Relaxed point defects in NaAlSe2 (I4/mcm)

Each is one defect in a periodic cell, named by the atoms that it adds and removes. Nearby atoms may have rearranged, and its site needn't be the most stable one. Unless it was free, the lattice is the bulk crystal's, which may come from another functional.

One Al vacancy (Al15Na16Se32, net moment 1 μB), relaxed in r2SCAN:
63
Lattice="7.6388 -7.6388 6.3368 15.2775 0 12.6737 -15.2775 15.2775 0" pbc="T T T"
Na -0.087 0.351 1.555
Na -3.466 3.73 1.555
Na -7.565 7.611 1.605
Na -11.484 11.529 1.605
Se 2.437 -1.169 3.141
Se -4.986 6.254 3.141
Al 3.779 0.039 4.734
Al -3.778 7.597 4.734
Al -7.638 11.457 4.71
Na 3.853 -3.815 4.772
Na -7.632 7.67 4.772
Al 0.001 3.818 5.051
Se 6.374 -5.086 6.213
Se -6.373 12.722 6.213
Se 5.104 -1.286 6.267
Se 2.522 1.297 6.345
Se -2.521 6.339 6.345
Se -5.103 8.921 6.267
Se -1.318 2.499 6.463
Se 1.319 5.137 6.463
Na 7.727 -0.354 7.892
Al 3.852 -0.033 7.881
Na 3.846 3.745 7.942
Al -3.85 7.669 7.881
Na -0.072 7.663 7.942
Na -4.171 11.544 7.892
Al 0.001 3.818 8.002
Se 8.507 -4.689 9.357
Se 6.771 -2.953 9.357
Se 5.203 1.166 9.478
Se 1.313 2.505 9.49
Se -1.312 5.131 9.49
Se 6.316 5.06 9.506
Se 2.52 6.337 9.508
Se -2.651 9.02 9.478
Se 1.243 10.133 9.506
Se 10.198 -1.262 9.584
Na 11.627 -3.67 11.1
Al 11.511 0.051 11.127
Na 7.79 0.167 11.1
Na 3.787 3.812 11.108
Al 7.639 3.818 11.09
Na -0.005 7.605 11.108
Al 3.768 7.585 11.127
Al 0.001 11.457 11.09
Se 13.982 -5.095 12.67
Se 12.787 -1.24 12.711
Se 10.22 1.327 12.711
Se 6.366 2.522 12.67
Se 8.913 5.114 12.67
Se 5.059 6.309 12.711
Se 2.492 8.876 12.711
Se 1.297 12.73 12.67
Al 15.278 -3.821 14.255
Al 11.461 0.001 14.297
Al 7.639 3.818 14.255
Al 3.818 7.635 14.297
Se 16.602 -5.064 15.843
Se 6.397 5.141 15.843
Se 5.12 8.937 15.845
Se 12.72 1.259 15.921
Na 15.127 -0.17 17.437
Na 11.29 3.667 17.437
